Relaxed structures from a DFT study of gaseous PH2(NEtMe); name: (ethylmethylamino)phosphine

They can include metastable forms and fragments. An ion may have rearranged or come apart. Learned potentials proposed many of the starting structures.

The neutral form of PH2(NEtMe) (3 C, 10 H, 1 N and 1 P atoms, singlet), relaxed in ωB97X-D3(BJ):
15
pbc="F F F"
P -2.001 -0.455 0.06
H -2.839 0.381 -0.725
H -2.102 0.406 1.202
C 1.264 -0.841 0.983
C 0.598 -0.95 -0.389
N -0.506 -0.018 -0.611
C -0.14 1.385 -0.681
H 1.698 0.157 1.146
H 2.076 -1.58 1.081
H 0.534 -1.031 1.787
H 1.347 -0.784 -1.185
H 0.205 -1.969 -0.531
H 0.757 1.508 -1.311
H 0.07 1.832 0.311
H -0.96 1.959 -1.139

The cation of PH2(NEtMe) (3 C, 10 H, 1 N and 1 P atoms, charge +1, doublet), relaxed in ωB97X-D3(BJ):
15
pbc="F F F"
P -0.086 -1.663 1.331
H 0.681 -1.199 2.42
H 0.598 -2.818 0.899
C -0.891 1.636 -0.07
C 0.326 0.88 0.455
N 0.295 -0.56 0.139
C 0.251 -0.948 -1.27
H -1.825 1.209 0.325
H -0.933 1.643 -1.168
H -0.825 2.682 0.265
H 1.258 1.267 0.01
H 0.413 0.981 1.547
H 1.059 -0.419 -1.797
H 0.394 -2.031 -1.372
H -0.714 -0.661 -1.715

The neutral form of PH(NEtMe) (3 C, 9 H, 1 N and 1 P atoms, doublet), relaxed in ωB97X-D3(BJ):
14
pbc="F F F"
P 0.453 -0.418 2.221
H -0.891 -0.88 2.286
C -1.352 0.739 -0.616
C -0.609 -0.57 -0.349
N 0.539 -0.415 0.535
C 1.76 0.066 -0.086
H -1.736 1.16 0.326
H -2.203 0.571 -1.294
H -0.692 1.488 -1.08
H -0.254 -1.007 -1.299
H -1.293 -1.305 0.102
H 2.081 -0.619 -0.89
H 1.637 1.075 -0.52
H 2.562 0.115 0.664

The cation of PH(NEtMe) (3 C, 9 H, 1 N and 1 P atoms, charge +1, singlet), relaxed in ωB97X-D3(BJ):
14
pbc="F F F"
P -0.275 0.398 -1.858
H -0.597 -0.75 -2.632
C 0.404 1.863 0.584
C 0.202 0.374 0.78
N -0.143 -0.373 -0.463
C -0.334 -1.818 -0.238
H 1.238 2.083 -0.101
H 0.652 2.31 1.558
H -0.506 2.362 0.214
H -0.615 0.169 1.49
H 1.109 -0.107 1.177
H 0.596 -2.234 0.174
H -1.145 -1.955 0.492
H -0.586 -2.322 -1.177

The anion of PH(NEtMe) (3 C, 9 H, 1 N and 1 P atoms, charge -1, singlet), relaxed in ωB97X-D3(BJ):
14
pbc="F F F"
P 0.105 -1.292 1.691
H 1.543 -1.082 1.663
C -0.615 -1.098 -1.498
C 0.079 0.026 -0.74
N -0.317 0.103 0.658
C 0.062 1.385 1.214
H -0.263 -1.144 -2.545
H -1.707 -0.944 -1.497
H -0.406 -2.056 -0.997
H 1.186 -0.094 -0.833
H -0.17 0.991 -1.23
H -0.382 2.221 0.632
H 1.169 1.536 1.226
H -0.284 1.447 2.256
